Relaxed structures: amorphous SiO2/HfO2 with an oxide layer of 75% Cs and 25% Ba

Each slab has the added oxide between SiO2 below and HfO2 above. Learned potentials melted, quenched and relaxed it. DFT then relaxed only its middle, for up to 12 steps.

A slab (Ba2Cs6Hf24O101Si24), relaxed in r2SCAN:
157
Lattice="10.5 0 0 0 10.5 0 0 0 31" pbc="T T F"
O 2.177 1.953 5.365
O 4.917 3.121 5.627
O 10.025 1.533 5.783
O 7.594 2.522 5.879
O 1.139 9.95 5.885
O 7.888 10.375 6.012
Si 1.027 1.058 6.143
Si 3.613 2.255 6.138
O 4.228 0.771 6.312
Si 8.544 1.323 6.428
O 7.317 7.693 6.409
Si 6.32 3.353 6.464
O 6.665 4.953 6.471
O 0.892 7.412 6.624
O 9.104 5.886 6.745
O 3.289 8.769 6.763
Si 1.653 8.799 6.932
O 0.946 4.78 6.966
Si 7.343 9.203 7.012
Si 7.544 6.204 7.052
Si 0.102 6.146 7.273
Si 4.272 9.977 7.281
O 3.107 3.1 7.438
O 5.803 9.532 7.404
O 1.308 1.248 7.749
O 6.145 2.661 7.942
Si 2.081 4.221 7.973
O 8.712 1.345 8.072
O 3.034 5.487 8.329
O 8.376 9.32 8.292
O 1.35 9.315 8.474
O 7.179 6.339 8.63
O 3.615 0.023 8.666
Si 2.012 0.276 8.86
O 10.498 6.438 8.853
Si 8.544 0.18 9.196
O 1.401 3.792 9.389
Si 6.023 2.587 9.61
O 4.897 6.768 9.598
Si 3.409 6.246 9.733
O 7.627 2.641 9.895
Si 6.44 6.804 9.998
O 9.833 10.191 10.091
O 7.36 0.273 10.235
O 1.647 1.038 10.24
O 8.969 4.859 10.238
O 2.543 7.515 10.229
O 5.11 1.395 10.271
Si 10.019 6.077 10.329
O 5.56 3.891 10.474
O 6.796 8.299 10.461
Si 8.6 3.423 10.874
Si 1.772 4.34 10.875
O 3.189 5.093 10.882
O 9.465 7.463 10.92
O 9.879 2.487 11.136
Si 9.91 9.018 11.232
O 3.466 9.784 11.245
O 0.672 5.472 11.316
Si 7.138 9.605 11.319
O 6.686 5.979 11.37
Si 0.842 1.737 11.478
Si 4.553 0.496 11.578
Si 2.54 8.455 11.59
O 0.921 8.873 11.756
O 1.734 3.098 11.898
Si 6.188 4.495 11.88
O 5.874 10.119 12.15
O 7.672 3.704 12.212
O 8.559 9.426 12.161
O 0.561 0.824 12.709
O 4.023 1.387 12.758
O 2.981 7.782 12.95
O 5.332 4.553 13.192
Cs 5.661 7.881 14.041
Ba 9.049 1.464 14.114
Ba 3.387 3.199 14.313
Cs 0.853 6.053 14.379
Cs 2.38 10.289 14.463
O 7.197 10.391 15.005
O 0.862 2.204 15.438
Cs 7.195 4.743 15.424
O 4.902 2.046 16.12
O 8.075 2.187 16.364
O 9.475 6.259 16.42
Hf 6.469 0.886 16.505
Cs 9.168 9.098 16.836
O 2.764 3.696 17.089
Hf 1.157 2.468 17.313
Cs 3.018 8.42 17.413
O 5.897 10.035 17.848
Hf 4.37 2.828 17.936
O 5.307 4.547 17.905
O 2.733 1.243 17.978
O 10.353 3.885 17.979
O 10.085 1.198 18.144
Hf 9.714 5.835 18.249
Hf 8.543 2.677 18.294
O 6.546 1.92 18.426
O 7.985 4.597 18.507
O 0.71 7.144 18.616
O 5.05 7.275 18.74
O 8.046 7.159 18.816
Hf 6.407 5.848 18.907
O 8.165 10.022 19.562
Hf 6.209 0.238 19.744
O 1.384 9.73 19.796
Hf 2.749 0.742 19.94
O 4.419 2.093 19.942
O 4.21 9.794 20.021
Hf 9.988 0.437 20.097
O 1.097 1.939 20.234
O 8.491 2.06 20.19
Hf 0.957 7.751 20.495
Hf 4.67 7.895 20.586
Hf 8.189 8.102 20.635
O 6.265 6.273 20.811
O 9.838 6.388 20.75
O 2.839 6.902 20.756
O 6.392 8.944 20.928
O 9.898 9.026 21.038
O 6.379 3.729 21.671
O 2.881 3.803 21.668
O 6.306 1.164 21.84
O 9.88 3.746 21.773
O 2.925 1.228 21.955
O 9.898 1.184 21.991
Hf 4.635 2.736 22.096
Hf 8.126 2.745 22.131
Hf 1.123 2.78 22.154
O 1.103 7.179 22.547
O 4.604 7.178 22.541
O 8.117 7.175 22.546
Hf 2.874 5.644 22.744
Hf 6.379 5.642 22.743
Hf 9.874 5.641 22.745
O 1.123 4.655 23.242
O 4.624 4.658 23.241
O 1.107 9.749 23.223
O 8.107 9.745 23.226
O 4.613 9.751 23.212
O 8.123 4.652 23.251
Hf 2.855 0.35 23.761
Hf 6.356 0.349 23.772
Hf 9.853 0.347 23.771
O 1.113 1.685 23.926
O 4.612 1.685 23.928
O 8.114 1.681 23.944
Hf 4.611 8.086 24.347
Hf 1.11 8.081 24.352
Hf 8.114 8.078 24.354
O 2.864 6.831 24.484
O 6.364 6.833 24.481
O 9.864 6.827 24.49
O 2.866 9.272 25.064
O 6.353 9.271 25.072
O 9.86 9.267 25.072

A slab (Ba2Cs6Hf24O101Si24), relaxed in r2SCAN:
157
Lattice="10.5 0 0 0 10.5 0 0 0 30" pbc="T T F"
O 7.251 0.693 5.178
O 0.292 7.362 5.209
O 4.544 0.043 5.262
O 1.915 9.595 5.334
O 9.718 9.804 5.294
O 3.735 7.748 5.404
O 0.119 4.393 5.627
O 5.562 2.706 5.652
Si 5.759 1.071 5.816
Si 0.486 8.895 5.779
Si 3.477 9.357 5.784
Si 8.717 0.44 5.91
O 9.642 1.796 5.909
O 4.323 5.068 5.909
Si 0.344 5.976 6.106
Si 3.5 6.407 6.366
Si 5.507 4.121 6.524
Si 10.071 3.192 6.621
O 1.92 6.02 6.583
O 6.832 5.11 6.656
O 9.479 6.137 7.035
O 5.866 0.78 7.412
O 8.721 3.647 7.386
O 0.529 8.757 7.413
O 3.595 9.379 7.413
O 8.28 10.356 7.382
Si 8.234 5.179 7.523
O 0.654 3.058 7.837
O 4.152 6.838 7.793
O 6.113 8.684 7.798
O 5.189 3.599 8.032
Si 6.819 10.139 8.065
Si 4.563 8.34 8.217
O 3.037 2.078 8.277
O 0.574 0.648 8.409
Si 1.468 1.934 8.735
Si 0.458 9.596 8.785
O 7.92 5.624 9.047
Si 4.221 2.848 9.104
O 7.126 10.379 9.612
O 1.803 9.485 9.709
O 4.434 8.461 9.804
O 9.809 9.086 9.816
O 5.33 1.998 9.92
Cs 1.675 6.309 10.222
O 1.53 1.686 10.342
O 3.485 3.735 10.265
Si 7.311 5.558 10.57
O 6.046 6.606 10.645
O 6.967 3.966 10.8
Si 2.007 0.146 10.923
Si 5.237 7.955 11.105
Si 6.088 2.655 11.193
Si 7.183 10.379 11.204
O 3.423 0.1 11.517
Si 9.963 9.238 11.464
O 8.304 6.065 11.709
O 6.22 9.153 11.679
O 6.934 1.38 11.781
O 8.593 10.008 11.901
O 0.682 10.228 11.873
Si 3.507 3.66 11.973
O 10.061 7.856 12.236
O 5.036 3.097 12.312
O 3.552 5.25 12.288
O 0.258 5.274 12.443
O 4.285 7.683 12.355
Cs 10.148 2.615 12.823
O 2.476 2.859 12.82
Si 9.616 6.305 12.764
Si 4.065 6.365 13.348
Cs 4.346 0.675 13.911
O 5.414 6.059 14.109
Ba 7.035 7.997 14.137
O 9.029 6.435 14.266
O 2.812 6.725 14.302
Cs 0.698 10.231 15.592
Cs 2.801 3.678 15.739
Si 2.689 7.424 15.789
O 3.387 8.897 15.77
O 6.269 9.568 15.875
O 1.149 7.495 16.174
Cs 6.459 4.944 16.55
O 0.017 2.649 16.63
Ba 10.288 5.526 16.668
O 3.56 6.516 16.816
Hf 4.78 9.673 17.029
O 3.761 0.924 17.055
Hf 10.452 2.039 18.41
O 8.393 3.157 18.466
O 8.74 0.668 18.628
O 1.888 2.912 18.585
O 5.719 0.218 18.651
O 1.432 0.41 18.66
O 5.172 2.769 18.69
O 1.771 5.524 18.7
O 8.72 5.869 18.709
O 4.791 8.388 18.682
Hf 3.459 6.647 18.846
Hf 3.346 1.613 18.903
O 5.123 5.507 18.884
Hf 6.939 1.874 19.074
O 2.478 8.112 19.805
O 10.106 8.635 19.932
O 10.41 3.298 20.102
Hf 1.737 4.29 20.217
Hf 8.642 4.291 20.18
Hf 8.751 7.104 20.203
O 7.325 8.602 20.154
Hf 5.458 9.525 20.199
Hf 1.524 9.678 20.248
Hf 5.077 4.216 20.32
Hf 8.793 10.133 20.298
O 3.519 0.195 20.497
O 3.413 3.064 20.526
O 6.927 3.21 20.579
O 6.95 0.577 20.771
O 3.435 5.636 20.788
O 7.235 5.828 20.847
O 10.229 5.804 20.842
O 10.462 0.571 20.855
O 1.714 4.521 22.426
O 5.214 4.519 22.424
O 8.711 4.521 22.427
O 1.716 9.771 22.423
O 5.213 9.768 22.425
O 8.711 9.771 22.422
O 1.714 1.798 22.619
O 5.213 1.795 22.619
O 8.713 1.797 22.618
O 1.712 7.046 22.617
O 5.213 7.043 22.619
O 8.712 7.045 22.618
Hf 3.462 0.68 22.91
Hf 6.962 0.68 22.909
Hf 10.463 0.683 22.906
Hf 3.462 5.93 22.907
Hf 6.962 5.93 22.91
Hf 10.462 5.931 22.91
Hf 1.714 3.266 24.01
Hf 5.214 3.265 24.008
Hf 8.713 3.266 24.009
Hf 1.714 8.516 24.006
Hf 5.213 8.514 24.008
Hf 8.713 8.516 24.006
O 3.463 2.116 24.436
O 6.964 2.116 24.435
O 10.463 2.118 24.434
O 3.464 4.557 24.381
O 6.961 4.557 24.382
O 10.463 4.559 24.383
O 3.462 7.366 24.432
O 6.963 7.366 24.435
O 10.463 7.369 24.434
O 3.462 9.807 24.382
O 6.963 9.807 24.381
O 10.462 9.809 24.375

A slab (Ba2Cs6Hf24O101Si24), relaxed in r2SCAN:
157
Lattice="10.5 0 0 0 10.5 0 0 0 30" pbc="T T F"
O 6.674 5.241 5.076
O 9.338 4.465 5.217
O 5.724 2.921 5.321
O 8.583 6.984 5.306
O 5.652 0.36 5.45
O 3.814 4.537 5.531
O 0.122 8.522 5.548
O 7.84 9.416 5.544
O 0.932 2.723 5.593
Si 8.158 5.497 5.706
O 5.369 8.294 5.696
O 1.144 0.239 5.791
Si 5.435 4.437 5.775
O 3.397 1.702 5.884
O 3.029 6.829 5.912
Si 9.041 8.372 5.962
Si 5.002 1.686 6.066
Si 6.322 9.556 6.11
Si 0.051 3.935 6.171
Si 1.845 1.586 6.293
O 1.177 5.092 6.393
O 2.973 9.179 6.438
Si 1.333 9.261 6.395
Si 2.759 5.348 6.494
Si 4.019 7.942 6.528
O 5.596 4.886 7.337
O 8.157 5.403 7.333
O 5.412 1.902 7.612
O 9.838 3.473 7.565
O 8.956 8.503 7.584
O 6.14 9.698 7.728
O 1.737 1.59 7.913
O 4.577 7.365 7.965
O 0.969 8.95 7.951
O 3.217 5.222 8.077
Si 8.679 4.283 8.384
Si 4.744 5.787 8.39
Si 5.623 0.563 8.543
O 9.903 0.354 8.646
Si 9.995 9.21 8.597
O 7.448 3.324 8.842
Si 0.732 1.205 9.139
O 4.245 0.139 9.379
O 9.539 4.601 9.738
O 5.274 5.675 9.857
O 6.37 0.892 9.992
Cs 2.733 8.243 10.235
O 9.922 8.816 10.154
O 1.361 0.222 10.325
O 0.401 2.346 10.28
Si 4.971 0.486 10.834
O 8.93 6.691 10.771
Si 10.035 5.509 10.925
O 1.188 5.646 10.862
Ba 7.866 2.743 11.21
Si 9.181 8.142 11.439
Si 0.638 1.187 11.528
Si 5.315 5.725 11.492
O 4.293 1.682 11.647
O 5.264 9.695 11.73
O 3.7 5.969 11.852
O 5.934 7.174 11.869
O 7.847 8.883 11.93
O 6.039 4.501 12.143
Si 2.28 5.254 12.057
O 9.76 0.926 12.213
O 2.57 3.695 12.239
O 9.825 5.091 12.505
Si 6.302 8.622 12.503
O 1.862 1.306 12.607
O 10.246 7.756 12.653
Si 3.192 2.26 12.768
O 1.619 5.967 13.388
Si 10.488 6.298 13.482
O 6.087 8.739 14.044
O 3.735 2.244 14.235
Cs 2.74 9.328 14.365
Cs 6.97 5.847 14.78
O 9.976 6.324 14.943
Cs 3.083 4.48 15.865
Cs 5.649 0.488 16.045
Cs 10.237 1.565 16.373
Ba 9.695 8.172 16.757
O 1.829 9.936 17.044
O 8.109 10.118 17.21
O 7.669 6.706 17.26
O 0.79 7.717 18.807
O 1.191 1.495 18.92
Hf 2.323 10.139 18.859
O 3.691 1.294 18.951
O 6.481 1.417 18.954
O 6.421 4.573 18.966
O 8.954 4.608 19.047
O 1.186 4.719 19.006
O 3.647 4.757 19.014
O 9.025 1.451 19.09
Hf 7.701 6.283 19.087
O 3.44 8.244 19.055
Hf 7.833 10.244 19.1
O 8.619 8.272 19.23
Hf 2.366 3.046 19.51
Hf 2.241 6.471 19.48
Hf 7.617 3.017 19.558
O 6.069 9.76 20.095
O 6.037 6.717 20.236
O 0.897 9.911 20.339
Hf 5.036 1.197 20.47
Hf 5.053 4.79 20.478
Hf 10.182 8.191 20.519
Hf 10.377 1.233 20.569
Hf 10.281 4.746 20.594
Hf 4.781 8.302 20.579
O 0.98 3.017 20.939
O 6.162 2.996 20.929
O 3.7 2.986 20.998
O 8.929 6.417 20.979
O 0.965 6.474 20.983
O 3.647 6.469 21.034
O 3.706 10.081 21.034
O 8.967 10.104 20.999
O 8.953 3.028 21.092
O 4.849 1.249 22.683
O 10.101 1.257 22.688
O 4.843 4.752 22.678
O 10.094 4.766 22.684
O 4.851 8.247 22.686
O 10.102 8.271 22.695
O 2.32 1.255 22.88
O 7.57 1.256 22.884
O 2.314 4.755 22.871
O 7.566 4.761 22.878
O 2.32 8.258 22.883
O 7.572 8.26 22.89
Hf 3.43 3.006 23.16
Hf 8.68 3.01 23.165
Hf 3.434 6.504 23.161
Hf 8.684 6.51 23.174
Hf 3.435 10.006 23.166
Hf 8.688 10.01 23.178
Hf 0.847 1.259 24.273
Hf 6.096 1.254 24.271
Hf 0.846 4.759 24.268
Hf 6.092 4.754 24.266
Hf 0.852 8.26 24.278
Hf 6.097 8.253 24.274
O 4.795 3.005 24.637
O 10.046 3.018 24.639
O 4.799 6.498 24.64
O 10.053 6.514 24.648
O 4.8 10.002 24.644
O 1.99 3.01 24.69
O 7.237 3.007 24.689
O 1.996 6.505 24.689
O 7.242 6.503 24.699
O 1.995 10.01 24.695
O 7.242 10.007 24.701
O 10.052 10.018 24.659

A slab (Ba2Cs6Hf24O101Si24), relaxed in r2SCAN:
157
Lattice="10.5 0 0 0 10.5 0 0 0 30" pbc="T T F"
O 9.456 5.36 5.129
O 4.896 7.964 5.125
O 6.75 5.894 5.15
O 4.37 0.25 5.425
O 0.571 7.324 5.425
O 1.628 4.806 5.511
O 2.514 9.02 5.526
O 4.18 5.397 5.583
Si 5.356 6.507 5.744
Si 4.083 9.208 5.849
O 6.089 2.103 5.892
O 3.513 2.834 5.87
Si 0.357 5.767 5.864
O 0.042 10.028 5.879
Si 8.049 5.33 5.955
Si 1.043 8.726 6.085
Si 4.574 1.642 6.243
Si 3.06 4.377 6.184
O 7.927 3.803 6.464
O 8.487 1.21 6.661
Si 7.349 2.369 6.872
Si 9.803 0.37 7.083
O 8.207 6.273 7.276
O 5.62 6.753 7.326
O 4.476 9.098 7.43
O 0.142 5.611 7.485
O 1.114 8.47 7.678
O 4.504 1.344 7.848
O 0.369 1.413 7.788
O 2.906 4.525 7.807
O 9.441 9.755 8.212
Si 4.758 7.742 8.264
O 6.78 2.412 8.408
Si 9.351 6.058 8.39
O 3.315 7.041 8.43
Si 0.017 8.71 8.836
Si 5.607 1.449 9.036
Si 2.855 5.577 9.064
O 9.697 7.423 9.176
Si 0.419 0.926 9.422
O 6.257 0.056 9.561
O 9.262 5.05 9.655
O 5.487 8.089 9.676
O 0.867 9.832 9.733
O 1.385 5.672 9.83
O 1.381 2.076 10.019
O 4.879 2.246 10.218
O 3.822 5.066 10.259
O 9.578 0.976 10.412
Si 6.353 9.227 10.529
Si 0.047 5.406 10.708
O 7.851 8.58 10.727
Si 1.17 2.686 11.517
O 0.133 3.999 11.55
O 10.011 6.704 11.539
Si 5.123 2.349 11.811
Si 3.49 4.665 11.85
O 2.586 3.287 11.915
Si 8.887 8.024 11.911
Si 9.801 0.477 11.973
O 6.739 2.161 12.005
O 5.795 9.604 11.988
Ba 7.406 4.945 12.093
O 9.916 9.329 12.108
O 4.913 3.912 12.297
O 0.612 1.415 12.397
O 4.373 1.189 12.62
O 2.979 5.827 12.717
O 8.682 0.829 13.037
O 8.136 7.243 13.082
Si 5.163 10.393 13.324
Si 7.413 1.741 13.493
Cs 1.927 8.071 13.669
O 7.798 3.246 14.09
O 6.363 0.682 14.183
O 4.276 9.501 14.21
Cs 5.917 7.265 15.515
Cs 9.365 4.355 16.771
Cs 9.34 8.601 16.785
Cs 5.937 3.706 16.855
Cs 3.591 9.569 17.087
Ba 2.413 4.577 17.301
O 7.667 6.424 17.526
O 3.982 6.4 17.606
O 0.708 6.546 17.605
O 3.939 2.015 17.698
O 1.722 3.065 19.262
O 5.902 0.121 19.431
O 6.07 2.622 19.436
O 5.872 5.233 19.444
O 5.911 7.847 19.374
O 9.264 7.864 19.398
O 9.332 0.131 19.482
O 2.296 0.379 19.515
Hf 4.251 1.501 19.499
O 9.276 2.621 19.453
O 9.353 5.278 19.477
Hf 4.305 6.54 19.54
Hf 0.413 6.594 19.523
Hf 7.587 6.595 19.459
O 2.351 5.672 19.634
Hf 0.518 1.568 19.942
Hf 7.631 1.421 19.969
O 3.813 8.246 20.608
O 0.83 8.256 20.708
O 3.973 2.959 20.878
Hf 5.832 9.23 20.919
Hf 9.343 9.21 20.948
Hf 5.86 4.015 21.035
Hf 2.242 4.141 20.988
Hf 9.285 4.056 21.076
Hf 2.367 9.549 21.057
O 7.582 8.204 21.194
O 7.603 2.834 21.412
O 7.586 5.387 21.412
O 7.587 0.148 21.491
O 0.547 0.182 21.505
O 4.151 0.156 21.472
O 0.54 2.853 21.452
O 0.525 5.413 21.454
O 4.165 5.411 21.452
O 2.335 4.257 23.131
O 5.842 4.258 23.133
O 9.336 4.254 23.135
O 2.335 9.507 23.131
O 5.845 9.507 23.132
O 9.336 9.505 23.135
O 2.334 1.53 23.324
O 5.837 1.532 23.326
O 9.334 1.53 23.331
O 2.337 6.781 23.323
O 5.839 6.782 23.327
O 9.337 6.78 23.329
Hf 0.584 0.415 23.618
Hf 4.087 0.418 23.615
Hf 7.586 0.414 23.62
Hf 0.586 5.666 23.617
Hf 4.088 5.668 23.615
Hf 7.588 5.665 23.619
Hf 2.336 3.001 24.713
Hf 5.837 3.001 24.715
Hf 9.336 3.001 24.718
Hf 2.338 8.251 24.713
Hf 5.84 8.251 24.716
Hf 9.339 8.25 24.718
O 0.587 1.853 25.142
O 4.085 1.853 25.139
O 7.584 1.851 25.145
O 0.585 4.293 25.089
O 4.085 4.294 25.085
O 7.586 4.291 25.092
O 0.59 7.103 25.141
O 4.088 7.104 25.14
O 7.588 7.1 25.145
O 0.587 9.543 25.09
O 4.088 9.544 25.084
O 7.587 9.541 25.094

A slab (Ba2Cs6Hf24O101Si24), relaxed in r2SCAN:
157
Lattice="10.5 0 0 0 10.5 0 0 0 30" pbc="T T F"
O 3.771 7.743 5.142
O 9.585 5.311 5.245
O 9.933 0.17 5.42
O 9.465 2.635 5.368
O 1.26 6.575 5.419
O 5.697 9.625 5.422
O 1.648 9.165 5.519
O 7.476 1.032 5.782
Si 2.315 7.725 5.838
O 9.752 8.157 5.798
O 6.062 6.858 5.913
Si 5.131 8.196 5.929
Si 10.224 6.617 5.983
Si 9.016 1.282 6.136
O 4.958 1.707 6.119
Si 0.182 9.459 6.136
Si 6.038 0.501 6.245
Si 9.757 3.975 6.173
O 5.662 4.224 6.487
O 0.708 3.971 6.89
Si 4.71 3.021 7.057
O 3.136 3.356 7.085
Si 5.891 5.716 7.087
O 8.655 4.036 7.362
O 2.402 7.455 7.448
O 4.741 8.423 7.499
O 9.818 6.382 7.555
O 0.458 9.829 7.711
O 6.136 0.165 7.805
O 9.345 1.273 7.757
Si 1.774 3.389 7.955
O 4.539 5.926 7.978
O 7.151 5.95 8.076
Si 8.667 5.42 8.196
Si 3.788 7.325 8.255
O 1.317 1.88 8.386
Si 0.189 0.711 8.545
O 5.104 2.772 8.601
O 2.026 4.437 9.191
Si 5.718 10.347 9.388
O 7.647 3.329 9.633
O 3.19 7.033 9.734
Si 6.219 2.767 9.817
O 9.148 5.614 9.77
O 4.118 10.233 9.893
O 10.232 8.104 9.979
O 6.305 8.895 9.98
O 0.108 0.323 10.072
O 6.256 1.121 10.246
Si 2.437 5.656 10.234
Si 10.036 6.635 10.643
Si 0.388 9.366 10.746
O 1.014 6.015 10.932
O 1.971 9.13 10.907
O 5.757 6.318 11.046
O 5.463 3.552 11.069
Si 5.939 7.912 11.273
Si 3.461 9.637 11.289
O 3.401 5.06 11.367
Si 5.016 4.97 11.779
O 4.529 8.53 11.847
Cs 1.671 2.617 11.86
O 9.343 6.8 12.108
O 10.076 9.572 12.082
Cs 8.354 3.829 12.349
O 7.095 8.178 12.417
O 3.217 0.146 12.545
Si 8.389 7.534 13.215
Cs 6.376 0.659 13.3
O 5.246 4.916 13.323
Si 10.037 9.971 13.649
O 9.396 0.877 13.938
O 9.117 8.678 14.142
O 1.094 9.798 14.143
Si 2.601 0.096 14.16
O 7.947 6.427 14.274
O 2.33 1.629 14.511
O 3.495 9.689 15.101
O 8.84 3.696 15.264
Cs 4.974 7.097 15.347
Ba 0.132 2.09 15.901
Hf 8.515 5.411 15.912
Cs 4.558 3.308 15.953
Ba 1.419 8.281 16.486
O 10.138 5.938 16.917
O 6.965 5.355 17.088
O 3.154 5.537 17.061
O 10.232 10.289 17.073
Cs 6.927 10.315 17.335
O 4.51 9.105 18.536
O 4.801 1.486 18.649
O 1.67 1.642 18.71
O 8.852 1.645 18.651
O 1.513 7.037 18.788
O 8.491 7.12 18.798
O 1.684 9.592 18.807
Hf 10.485 0.406 18.873
Hf 3.103 5.634 18.938
Hf 10.26 5.899 18.949
O 5.081 6.431 19.027
Hf 6.962 5.644 19.067
Hf 3.388 0.115 19.174
O 1.185 4.507 19.356
O 8.873 4.566 19.543
O 6.539 3.792 19.652
O 3.581 3.9 19.926
O 6.76 9.235 20.143
Hf 8.421 2.701 20.23
Hf 5.024 8.136 20.25
O 10.068 9.444 20.226
Hf 5.11 2.557 20.265
Hf 1.739 2.858 20.308
Hf 1.572 8.268 20.405
Hf 8.413 8.273 20.452
O 3.292 1.509 20.839
O 10.371 1.893 20.754
O 3.183 6.868 20.78
O 10.339 6.901 20.811
O 3.36 9.386 20.777
O 6.843 1.58 20.871
O 6.879 6.757 20.866
O 1.558 2.774 22.474
O 5.063 2.773 22.467
O 8.562 2.774 22.47
O 1.562 8.024 22.484
O 5.064 8.025 22.484
O 8.566 8.027 22.485
O 1.562 0.247 22.671
O 5.062 0.245 22.67
O 8.562 0.246 22.678
O 1.564 5.498 22.671
O 5.064 5.499 22.667
O 8.563 5.501 22.672
Hf 3.312 1.363 22.954
Hf 6.812 1.361 22.956
Hf 10.311 1.364 22.959
Hf 3.314 6.616 22.965
Hf 6.813 6.616 22.964
Hf 10.314 6.617 22.966
Hf 1.562 4.027 24.058
Hf 5.062 4.026 24.052
Hf 8.561 4.025 24.056
Hf 1.562 9.281 24.066
Hf 5.062 9.28 24.067
Hf 8.562 9.278 24.07
O 3.313 2.734 24.423
O 6.811 2.732 24.425
O 10.309 2.734 24.431
O 3.312 7.986 24.438
O 6.814 7.984 24.44
O 10.315 7.986 24.441
O 3.314 5.174 24.485
O 6.81 5.173 24.485
O 10.312 5.174 24.486
O 3.312 10.43 24.488
O 6.809 10.427 24.491
O 10.313 10.429 24.492

A slab (Ba2Cs6Hf24O101Si24), relaxed in r2SCAN:
157
Lattice="10.5 0 0 0 10.5 0 0 0 30" pbc="T T F"
O 0.125 0.099 5.043
O 0.422 7.996 5.101
O 2.744 9.601 5.25
O 8.546 9.056 5.347
O 8.246 1.367 5.468
Si 1.164 9.407 5.509
O 8.871 6.288 5.61
Si 9.131 0.048 5.75
O 7.656 3.997 5.652
Si 9.46 7.758 5.83
O 4.395 0.877 6.2
O 6.388 6.367 6.187
O 4.925 8.612 6.265
Si 7.702 5.45 6.386
Si 3.871 9.848 6.435
Si 7.792 2.586 6.457
O 3.899 6.18 6.907
Si 5.206 7.167 6.948
O 3.931 3.467 7.011
O 6.352 2.299 7.111
O 1.158 9.436 7.12
Si 4.771 2.083 7.243
O 9.299 10.493 7.379
O 9.624 7.905 7.466
O 8.867 2.793 7.668
Si 3.706 4.853 7.843
Si 10.282 9.322 7.927
O 7.91 5.144 7.992
O 3.472 9.816 8.023
O 2.251 5.004 8.542
O 5.641 7.363 8.513
O 4.45 1.598 8.756
Si 8.786 3.986 8.779
O 10.224 4.626 9.05
O 4.856 4.911 9.005
Si 3.735 0.254 9.317
O 0.256 9.438 9.435
Si 1.143 4.981 9.7
Si 5.333 6.314 9.719
O 8.175 3.27 10.122
O 2.47 0.827 10.187
O 9.529 1.012 10.389
O 4.673 9.961 10.375
O 4.042 6.791 10.611
O 1.613 3.775 10.674
O 6.573 6.078 10.703
O 0.916 6.259 10.698
Si 10.151 10.072 10.772
Si 8.808 2.219 11.219
O 9.089 8.951 11.221
Si 2.132 0.788 11.787
O 0.838 10.304 11.891
Cs 5.185 2.991 11.987
O 9.921 3.026 12.042
Si 4.726 9.882 12.001
Si 0.939 3.47 12.113
Si 3.985 6.978 12.23
O 7.88 1.504 12.297
Si 0.958 6.377 12.338
Si 6.761 5.926 12.362
O 3.496 0.331 12.532
O 6.154 10.287 12.513
O 1.829 2.19 12.58
O 4.389 8.466 12.62
Si 8.87 8.256 12.672
O 7.355 4.579 12.842
O 2.458 6.838 12.757
O 7.597 7.288 12.758
O 5.139 6.039 12.877
O 10.279 7.362 12.914
O 0.915 4.851 12.971
Si 7.416 0.345 13.407
O 8.54 9.59 13.571
O 7.003 0.96 14.764
Cs 2.564 0.339 15.645
Cs 9.124 3.922 15.684
Cs 5.379 4.035 16.352
Cs 9.658 0.146 16.579
Cs 1.387 6.917 16.6
O 3.568 2.137 17.241
Ba 5.994 0.745 17.269
Ba 5.949 7.423 17.258
O 3.692 9.154 17.318
O 8.123 5.809 17.391
O 3.794 5.861 17.476
O 8.053 2.217 17.64
O 7.609 9.335 17.884
O 1.844 0.443 18.946
Hf 3.114 2.231 19.132
O 9.96 4.004 19.144
O 2.098 4.06 19.134
Hf 8.751 5.736 19.227
O 2.096 7.402 19.18
O 9.918 7.53 19.182
Hf 3.169 9.233 19.226
O 4.454 0.474 19.334
O 4.644 3.819 19.26
O 9.49 0.444 19.425
Hf 3.386 5.688 19.373
O 4.636 7.615 19.371
Hf 8.603 2.45 19.5
Hf 8.532 9.038 19.624
O 7.391 7.148 19.845
O 7.518 4.293 20.009
O 6.844 1.89 20.315
Hf 0.62 0.473 20.743
O 1.753 2.187 20.839
Hf 5.789 3.784 20.836
Hf 0.762 4.021 20.795
Hf 0.758 7.442 20.819
O 6.945 9.456 20.788
Hf 5.8 7.645 20.926
O 1.756 9.266 20.887
Hf 5.596 0.466 20.952
O 1.929 5.721 21.058
O 4.877 5.696 21.167
O 9.844 5.746 21.235
O 9.76 2.298 21.296
O 9.769 9.144 21.337
O 4.455 9.221 21.345
O 4.511 2.219 21.373
O 0.466 0.471 22.984
O 5.714 0.47 22.973
O 0.465 3.974 22.985
O 5.714 3.977 22.978
O 0.467 7.468 22.984
O 5.713 7.47 22.975
O 3.187 0.47 23.171
O 8.439 0.471 23.174
O 3.185 3.974 23.165
O 8.44 3.972 23.175
O 3.184 7.467 23.171
O 8.438 7.472 23.177
Hf 4.303 2.223 23.452
Hf 9.556 2.221 23.465
Hf 4.305 5.721 23.457
Hf 9.556 5.723 23.468
Hf 4.302 9.219 23.454
Hf 9.554 9.222 23.467
Hf 1.721 0.469 24.565
Hf 6.964 0.47 24.559
Hf 1.722 3.97 24.566
Hf 6.968 3.971 24.562
Hf 1.719 7.468 24.569
Hf 6.964 7.471 24.563
O 0.426 2.221 24.939
O 5.671 2.222 24.927
O 0.423 5.727 24.945
O 5.67 5.73 24.936
O 0.427 9.223 24.938
O 5.671 9.222 24.927
O 2.869 2.223 24.982
O 8.113 2.221 24.986
O 2.868 5.716 24.989
O 8.112 5.72 24.99
O 2.869 9.218 24.988
O 8.113 9.222 24.99
